Relaxed structures from a DFT study of randomly placed N atoms on C sites in WC (P-6m2); 2.9 per 100 lattice sites, or 6% of the C sites

They can include metastable forms, forms that only their symmetry keeps from distorting, and reference structures, such as a clean host or a free molecule. Many lattices were held, and may come from another functional. Learned potentials proposed many of the starting structures, and made any amorphous part.

A periodic cell (96 C, 6 N and 102 W atoms), relaxed in PBEsol with the lattice free:
204
Lattice="8.6826 0.0018 -8.4786 5.7901 10.0335 5.6522 7.2341 -7.5233 8.4787" pbc="T T T"
W 8.684 0.003 -8.475
W 8.682 0.001 -5.653
W 10.128 2.51 -5.65
C 11.578 -3.339 -4.224
C 7.233 -0.837 -4.238
C 10.132 -0.834 -4.229
C 8.681 1.672 -4.242
C 11.57 1.67 -4.24
C 10.129 4.185 -4.244
W 10.13 -2.505 -2.827
W 13.022 -2.505 -2.826
W 2.894 0.001 -2.826
W 5.788 0.002 -2.827
W 8.681 0.002 -2.827
W 11.573 0.001 -2.829
W 7.234 2.511 -2.831
W 10.129 2.509 -2.828
W 13.022 2.511 -2.827
W 11.577 5.019 -2.828
W 13.026 7.525 -2.824
N 8.683 -3.339 -1.408
C 11.574 -3.34 -1.403
C 14.469 -3.329 -1.401
C 4.341 -0.834 -1.413
C 7.237 -0.836 -1.414
C 10.126 -0.841 -1.408
N 13.025 -0.837 -1.408
C 5.789 1.676 -1.417
C 8.681 1.676 -1.417
C 11.579 1.669 -1.416
C 14.468 1.671 -1.412
N 7.235 4.182 -1.419
C 10.128 4.18 -1.418
C 13.024 4.183 -1.414
C 11.582 6.689 -1.419
C 14.47 6.69 -1.414
C 13.026 9.199 -1.42
W 11.576 -5.014 -0.002
W 14.469 -5.012 0.001
W 7.234 -2.506 0.003
W 10.129 -2.503 0.001
W 13.025 -2.506 0.001
W 15.916 -2.503 -0.001
W 2.892 0.002 0
W 5.788 0.001 0
W 8.682 0.001 -0.001
W 11.575 0.001 0.002
W 14.472 0.002 0.004
W 4.341 2.51 -0.001
W 7.235 2.509 0.001
W 10.129 2.509 -0.002
W 13.024 2.51 0
W 15.918 2.51 0.001
W 5.787 5.018 0.001
W 8.684 5.019 0.001
W 11.578 5.019 -0.001
W 14.472 5.019 0.001
W 10.132 7.526 -0.002
W 13.026 7.527 -0.001
W 15.92 7.529 0.002
C 13.019 -5.85 1.41
C 15.919 -5.85 1.41
C 5.79 -3.339 1.412
C 8.685 -3.342 1.408
N 11.58 -3.338 1.405
C 14.466 -3.344 1.411
N 17.363 -3.339 1.413
C 1.446 -0.833 1.412
C 4.34 -0.835 1.417
C 7.233 -0.838 1.41
C 10.135 -0.837 1.403
C 13.022 -0.837 1.406
C 15.919 -0.833 1.41
C 2.894 1.676 1.415
C 5.791 1.671 1.408
C 8.678 1.671 1.407
C 11.575 1.67 1.407
C 14.474 1.668 1.41
C 17.368 1.678 1.42
C 4.34 4.183 1.407
C 7.235 4.181 1.403
C 10.129 4.184 1.406
C 13.03 4.181 1.418
C 15.917 4.182 1.421
C 8.687 6.687 1.406
C 11.581 6.694 1.415
C 14.474 6.691 1.421
C 10.132 9.198 1.411
W 13.021 -7.522 2.825
W 8.682 -5.013 2.826
W 11.575 -5.013 2.829
W 14.468 -5.015 2.826
W 4.34 -2.506 2.829
W 7.234 -2.505 2.827
W 10.128 -2.504 2.829
W 13.024 -2.504 2.828
W 15.914 -2.504 2.829
W 2.892 0.002 2.827
W 5.787 0.001 2.827
W 8.681 -0.001 2.826
W 11.575 0.001 2.824
W 14.471 0 2.825
W 17.366 0.003 2.826
W 4.342 2.508 2.826
W 7.235 2.509 2.824
W 10.128 2.509 2.825
W 13.025 2.509 2.826
W 15.92 2.511 2.827
W 18.813 2.512 2.825
W 2.896 5.018 2.828
W 5.787 5.018 2.824
W 8.683 5.018 2.824
W 11.578 5.019 2.826
W 14.473 5.018 2.824
W 17.367 5.02 2.829
W 7.237 7.524 2.825
W 10.132 7.527 2.826
W 13.024 7.529 2.823
C 13.022 -5.851 4.237
C 10.133 -5.849 4.234
C 5.785 -3.343 4.248
C 8.684 -3.338 4.236
C 11.577 -3.338 4.234
C 14.47 -3.336 4.233
C 4.339 -0.835 4.249
C 7.233 -0.832 4.245
C 10.127 -0.838 4.233
C 13.024 -0.84 4.235
C 15.917 -0.84 4.237
C 18.816 -0.834 4.234
C 5.789 1.67 4.243
C 8.682 1.671 4.237
C 11.578 1.672 4.238
C 14.473 1.673 4.237
C 17.369 1.673 4.24
N 20.261 1.675 4.24
C 4.34 4.184 4.232
C 7.235 4.18 4.236
C 10.13 4.18 4.238
C 13.027 4.184 4.239
C 15.925 4.185 4.246
C 18.813 4.182 4.246
C 5.79 6.691 4.238
C 8.685 6.689 4.238
C 11.582 6.69 4.24
C 7.234 9.196 4.24
W 13.022 -2.504 5.647
W 15.917 -2.504 5.647
W 5.788 -5.012 5.654
W 8.683 -5.013 5.653
W 11.575 -5.012 5.651
W 7.235 -2.505 5.654
W 10.13 -2.505 5.652
W 5.788 0.002 5.651
W 8.681 0 5.653
W 11.577 0 5.652
W 14.47 0.002 5.651
W 17.365 0 5.652
W 7.235 2.508 5.652
W 10.13 2.509 5.653
W 13.024 2.51 5.653
W 15.92 2.512 5.652
W 18.812 2.512 5.655
W 5.789 5.018 5.652
W 8.683 5.018 5.652
W 11.578 5.018 5.653
W 14.472 5.019 5.655
W 7.237 7.526 5.654
W 10.132 7.527 5.653
C 7.236 -5.852 7.071
C 10.125 -5.851 7.069
C 8.684 -3.342 7.073
C 11.578 -3.34 7.066
C 7.231 -0.838 7.072
C 10.132 -0.837 7.07
C 13.026 -0.837 7.063
C 15.916 -0.836 7.063
C 8.683 1.671 7.067
C 11.578 1.671 7.068
C 14.473 1.675 7.066
C 17.367 1.677 7.059
C 7.236 4.18 7.067
C 10.131 4.181 7.07
C 13.029 4.182 7.063
C 15.918 4.187 7.061
C 8.684 6.691 7.07
W 8.681 -5.016 8.476
W 10.131 -2.505 8.475
W 8.683 0.002 8.479
W 11.577 0 8.479
W 14.47 0.003 8.479
W 10.13 2.51 8.48
W 13.025 2.51 8.48
W 15.919 2.513 8.478
W 8.682 5.019 8.481
W 11.578 5.019 8.48
C 10.131 -0.837 9.896
C 13.018 -0.839 9.891
C 11.578 1.672 9.9
C 14.471 1.677 9.896
C 10.13 4.18 9.9
C 13.028 4.181 9.899
W 11.577 -0.001 11.302
W 13.026 2.511 11.303

A periodic cell (96 C, 6 N and 102 W atoms), relaxed in PBEsol with the lattice free:
204
Lattice="-5.7918 10.0269 -2.8261 -5.7915 0.0003 11.3048 10.1353 7.52 5.6527" pbc="T T T"
N -4.345 9.192 -1.411
W -1.447 2.506 0.002
W -2.896 5.015 -0.001
W -4.344 7.518 0.003
W -1.449 7.52 -0.001
W -5.793 10.028 0.003
W -2.896 10.027 0.004
W -1.448 12.532 0.001
C 0.001 1.673 1.41
C -1.448 4.176 1.407
C 1.448 4.179 1.413
C -2.9 6.684 1.408
C -0.001 6.686 1.41
C -7.238 9.195 1.409
C -4.341 9.19 1.412
C -1.452 9.195 1.412
C 1.448 9.194 1.413
C -2.894 11.695 1.416
C -0.001 11.701 1.419
C 1.449 14.206 1.414
W -1.449 2.506 2.825
W 1.447 2.506 2.827
W -2.898 5.013 2.826
W -0.001 5.014 2.826
W 2.897 5.012 2.826
W -4.343 7.519 2.826
W -1.45 7.522 2.826
W 1.447 7.521 2.827
W 4.343 7.52 2.825
W -5.792 10.025 2.825
W -2.896 10.025 2.823
W 0.001 10.028 2.827
W 2.897 10.027 2.828
W -1.447 12.533 2.824
W 1.447 12.533 2.828
W 4.345 12.533 2.828
W 2.895 15.039 2.827
C -2.897 1.673 4.237
C -0.002 1.671 4.239
C -4.348 4.181 4.238
C -1.449 4.179 4.238
C 1.445 4.175 4.245
C 4.347 4.175 4.244
C -5.788 6.683 4.241
C -2.897 6.689 4.243
C -0.002 6.686 4.242
C 2.896 6.684 4.24
C 5.793 6.688 4.237
C -7.243 9.188 4.245
C -4.341 9.191 4.241
C -1.448 9.195 4.239
C 1.453 9.192 4.246
C 4.344 9.191 4.243
N 7.239 9.192 4.237
C -5.789 11.696 4.238
N -2.896 11.698 4.238
C -0.001 11.7 4.245
C 2.897 11.7 4.248
C 5.794 11.7 4.244
C -1.45 14.203 4.24
C 1.446 14.202 4.245
C 4.347 14.204 4.245
C 2.896 16.71 4.236
W 1.447 2.505 5.65
W -5.791 5.012 5.649
W -7.241 7.519 5.65
W -4.342 7.521 5.649
W -2.898 0 5.653
W -4.346 2.508 5.652
W -1.448 2.506 5.652
W -2.895 5.014 5.652
W -0.001 5.012 5.654
W 2.895 5.013 5.653
W 5.792 5.013 5.652
W -1.45 7.521 5.653
W 1.448 7.521 5.654
W 4.344 7.521 5.652
W 7.24 7.518 5.655
W 10.134 7.52 5.65
W -8.688 10.026 5.654
W -5.792 10.026 5.652
W -2.897 10.025 5.655
W 0 10.026 5.654
W 2.897 10.026 5.65
W 5.791 10.027 5.655
W -4.346 12.534 5.655
W -1.446 12.533 5.656
W 1.447 12.534 5.65
W 4.346 12.534 5.65
W 0 15.039 5.653
W 2.897 15.039 5.653
C -2.897 1.673 7.066
C -4.344 4.182 7.064
C -1.444 4.178 7.07
C 1.447 4.175 7.07
N -5.791 6.685 7.064
C -2.897 6.688 7.07
C -0.001 6.686 7.073
C 2.895 6.69 7.071
C 5.795 6.684 7.061
C -10.135 9.191 7.074
C -7.238 9.193 7.07
C -4.343 9.19 7.06
C -1.454 9.189 7.065
C 1.451 9.193 7.071
C 4.345 9.198 7.061
C 7.24 9.191 7.057
C -5.791 11.703 7.061
C -2.896 11.698 7.058
C 0.003 11.7 7.062
N 2.897 11.699 7.068
C 5.787 11.695 7.062
C -1.445 14.201 7.062
C 1.452 14.203 7.068
C 4.346 14.202 7.064
W -4.346 2.506 8.479
W -1.447 2.507 8.479
W -5.792 5.011 8.481
W -2.896 5.014 8.479
W 0 5.012 8.476
W 2.895 5.013 8.479
W -7.24 7.521 8.481
W -4.342 7.521 8.481
W -1.45 7.521 8.476
W 1.449 7.521 8.476
W 4.343 7.521 8.479
W 7.24 7.52 8.477
W -8.687 10.027 8.477
W -5.792 10.028 8.479
W -2.896 10.025 8.477
W 0 10.027 8.479
W 2.896 10.025 8.482
W 5.791 10.027 8.478
W -4.344 12.534 8.477
W -1.447 12.533 8.478
W 1.449 12.534 8.482
W 4.345 12.533 8.482
W 0 15.04 8.48
W 2.897 15.04 8.48
C -5.797 1.668 9.896
C -2.894 1.669 9.897
C -7.24 4.176 9.886
C -4.348 4.177 9.886
C -1.448 4.182 9.892
C 1.445 4.178 9.887
C -8.686 6.692 9.887
C -5.79 6.685 9.883
C -2.894 6.689 9.887
N 0 6.686 9.892
C 2.893 6.684 9.893
C 5.79 6.685 9.891
C -7.244 9.189 9.888
C -4.342 9.191 9.886
C -1.445 9.191 9.892
C 1.45 9.19 9.89
C 4.34 9.191 9.887
C -8.69 11.696 9.895
C -5.792 11.698 9.892
C -2.896 11.698 9.889
C 0.002 11.702 9.888
C 2.901 11.696 9.891
C -4.347 14.204 9.887
C -1.448 14.206 9.893
C 1.448 14.205 9.894
C -0.002 16.712 9.895
W -4.345 2.506 11.305
W -1.448 2.507 11.305
W -5.793 5.013 11.303
W -2.897 5.014 11.305
W 0 5.012 11.307
W 2.895 5.012 11.305
W -4.343 7.522 11.304
W -1.447 7.522 11.308
W 1.449 7.52 11.308
W 4.341 7.52 11.305
W -5.794 10.027 11.305
W -2.895 10.027 11.305
W 0.001 10.027 11.306
W 2.896 10.026 11.305
W -4.344 12.533 11.305
W -1.448 12.533 11.305
W 1.448 12.531 11.304
W -2.897 15.042 11.305
W 0 15.039 11.307
C -1.444 4.177 12.714
C -2.894 6.689 12.713
C 0.004 6.685 12.716
C 2.891 6.687 12.719
C -1.448 9.193 12.719
C 1.451 9.19 12.72
C 4.342 9.195 12.722
C -2.895 11.699 12.722
C -0.002 11.695 12.723
C 2.899 11.698 12.719
C -1.445 14.205 12.725
C 1.448 14.203 12.722
W 0.001 5.013 14.13
W 1.448 7.519 14.128
W 4.342 7.52 14.132
W -0.001 10.026 14.128
W 2.896 10.027 14.128
W 1.448 12.533 14.131
W 0.001 15.039 14.129
C 2.897 6.691 15.548

A periodic cell (96 C, 6 N and 102 W atoms), relaxed in PBEsol with the lattice free:
204
Lattice="-7.2356 7.5244 5.653 -10.1292 -7.5236 -2.8266 1.4475 -7.524 11.3059" pbc="T T T"
C -10.13 -5.855 -1.406
N -7.239 -5.852 -1.413
W -10.131 -7.522 -0.002
W -11.577 -5.014 0.004
W -8.687 -5.014 0.003
W -5.787 -5.015 0.002
W -7.234 -2.507 0.001
W -4.339 -2.507 0.001
W -0.001 0.002 0.002
C -8.685 -8.361 1.406
C -7.238 -5.852 1.403
C -10.138 -5.846 1.408
C -14.477 -3.347 1.417
C -11.577 -3.346 1.417
C -8.685 -3.344 1.413
C -5.784 -3.346 1.409
C -2.891 -3.344 1.419
C -10.127 -0.839 1.418
C -7.229 -0.836 1.421
C -4.341 -0.829 1.425
C -1.45 -0.833 1.423
W -8.683 -10.032 2.825
W -10.13 -7.521 2.828
W -7.237 -7.525 2.823
W -11.578 -5.015 2.822
W -8.683 -5.016 2.824
W -5.787 -5.016 2.824
W -2.892 -5.015 2.826
W -13.026 -2.508 2.824
W -10.128 -2.507 2.823
W -7.234 -2.508 2.826
W -4.339 -2.506 2.827
W -1.448 -2.509 2.824
W -14.472 0 2.825
W -11.577 0 2.827
W -8.68 0 2.828
W -5.785 0.001 2.826
W -2.896 0.002 2.827
W -7.234 2.51 2.826
W -4.34 2.512 2.829
C -10.136 -10.872 4.23
C -11.579 -8.36 4.228
C -8.687 -8.357 4.23
C -5.789 -8.362 4.234
C -10.13 -5.851 4.23
C -7.235 -5.853 4.234
C -4.339 -5.852 4.237
C -13.029 -5.845 4.231
C -14.466 -3.35 4.237
N -11.579 -3.344 4.236
C -8.683 -3.345 4.236
C -5.787 -3.344 4.237
C -2.893 -3.342 4.239
C -15.921 -0.831 4.245
C -13.024 -0.836 4.239
C -10.13 -0.838 4.24
C -7.23 -0.832 4.241
C -4.333 -0.833 4.237
N -1.452 -0.837 4.235
C -11.579 1.672 4.24
C -8.678 1.672 4.243
N -5.786 1.677 4.24
C -2.892 1.67 4.239
C -10.129 4.18 4.243
C -7.234 4.179 4.246
W -14.47 -5.015 5.647
W -8.684 -10.033 5.652
W -10.131 -7.524 5.65
W -7.235 -7.525 5.651
W -4.339 -7.525 5.652
W -11.578 -5.018 5.653
W -8.682 -5.017 5.651
W -5.787 -5.017 5.651
W -2.891 -5.016 5.653
W -15.917 -2.508 5.652
W -13.026 -2.508 5.654
W -10.127 -2.508 5.655
W -7.233 -2.507 5.652
W -4.34 -2.507 5.652
W -1.447 -2.51 5.655
W -14.472 -0.001 5.655
W -11.576 0 5.652
W -8.679 0.001 5.653
W -5.785 0.001 5.656
W -2.895 0.003 5.655
W -10.128 2.509 5.653
W -7.236 2.51 5.657
W -4.341 2.508 5.656
W -8.683 5.017 5.655
W -5.79 5.017 5.655
C -8.683 -13.369 7.075
C -10.128 -10.872 7.069
C -7.238 -10.871 7.069
C -11.578 -8.361 7.061
C -8.684 -8.362 7.063
C -5.787 -8.361 7.066
C -2.891 -8.36 7.069
C -13.024 -5.854 7.056
C -10.135 -5.853 7.058
C -7.235 -5.853 7.064
C -4.339 -5.852 7.067
C -1.444 -5.849 7.065
C -14.472 -3.344 7.058
C -11.577 -3.345 7.055
C -8.682 -3.341 7.059
C -5.786 -3.344 7.065
C -2.891 -3.345 7.062
C -13.031 -0.84 7.054
C -10.125 -0.838 7.06
C -7.225 -0.836 7.064
C -4.344 -0.833 7.059
C -11.577 1.675 7.061
C -8.679 1.679 7.066
C -5.789 1.673 7.064
C -7.243 4.177 7.072
W -10.127 -12.538 8.478
W -7.237 -12.538 8.477
W -11.576 -10.032 8.48
W -8.682 -10.033 8.48
W -5.787 -10.031 8.48
W -13.024 -7.524 8.479
W -10.13 -7.525 8.479
W -7.235 -7.524 8.479
W -4.337 -7.523 8.481
W -1.444 -7.523 8.482
W -14.469 -5.015 8.481
W -11.578 -5.017 8.477
W -8.683 -5.015 8.478
W -5.786 -5.015 8.48
W -2.893 -5.015 8.481
W 0 -5.015 8.48
W -13.024 -2.509 8.477
W -10.128 -2.508 8.477
W -7.232 -2.506 8.479
W -4.34 -2.507 8.479
W -1.448 -2.51 8.478
W -11.576 -0.001 8.478
W -8.679 0.001 8.479
W -5.787 0 8.475
W -2.895 0.001 8.476
W -7.236 2.51 8.476
C -10.132 -10.871 9.897
C -7.234 -10.87 9.895
C -4.342 -10.869 9.895
C -11.579 -8.361 9.896
C -8.683 -8.362 9.896
C -5.786 -8.359 9.896
C -2.888 -8.36 9.902
C -10.131 -5.853 9.892
C -7.234 -5.851 9.895
C -1.446 -5.852 9.904
C -13.026 -5.849 9.888
C -4.338 -5.848 9.902
C -14.47 -3.347 9.886
C -11.577 -3.345 9.888
C -8.68 -3.343 9.891
C -5.787 -3.343 9.894
C -2.897 -3.347 9.898
C -10.128 -0.836 9.889
C -7.233 -0.832 9.891
C -4.342 -0.833 9.89
C -8.678 1.672 9.891
N -5.789 1.673 9.887
C -7.235 4.181 9.89
W -11.579 -10.032 11.308
W -8.682 -10.032 11.307
W -13.026 -7.523 11.307
W -10.131 -7.524 11.307
W -7.233 -7.522 11.307
W -4.338 -7.522 11.308
W -1.447 -7.523 11.305
W -14.471 -5.014 11.306
W -11.576 -5.015 11.306
W -8.681 -5.015 11.306
W -5.786 -5.015 11.308
W -2.894 -5.015 11.305
W -13.023 -2.51 11.304
W -10.128 -2.508 11.305
W -7.234 -2.506 11.306
W -4.341 -2.509 11.307
W -8.68 0.001 11.306
W -5.787 0 11.308
W -7.236 2.51 11.308
C -14.47 -8.36 12.726
C -11.585 -8.365 12.73
C -13.026 -5.852 12.727
C -4.336 -5.852 12.73
C -10.131 -5.849 12.725
C -7.231 -5.848 12.727
N -1.45 -5.849 12.731
C -11.574 -3.347 12.723
C -8.681 -3.344 12.721
C -5.79 -3.347 12.726
C -2.891 -3.35 12.728
C -7.231 -0.836 12.718
C -4.346 -0.838 12.717
C -5.789 1.672 12.713
W -11.575 -5.014 14.13
W -8.681 -5.015 14.133
W -10.128 -2.508 14.133
W -7.234 -2.507 14.134
W -4.341 -2.508 14.134
W -5.788 0.002 14.133
C -7.239 -0.836 15.555
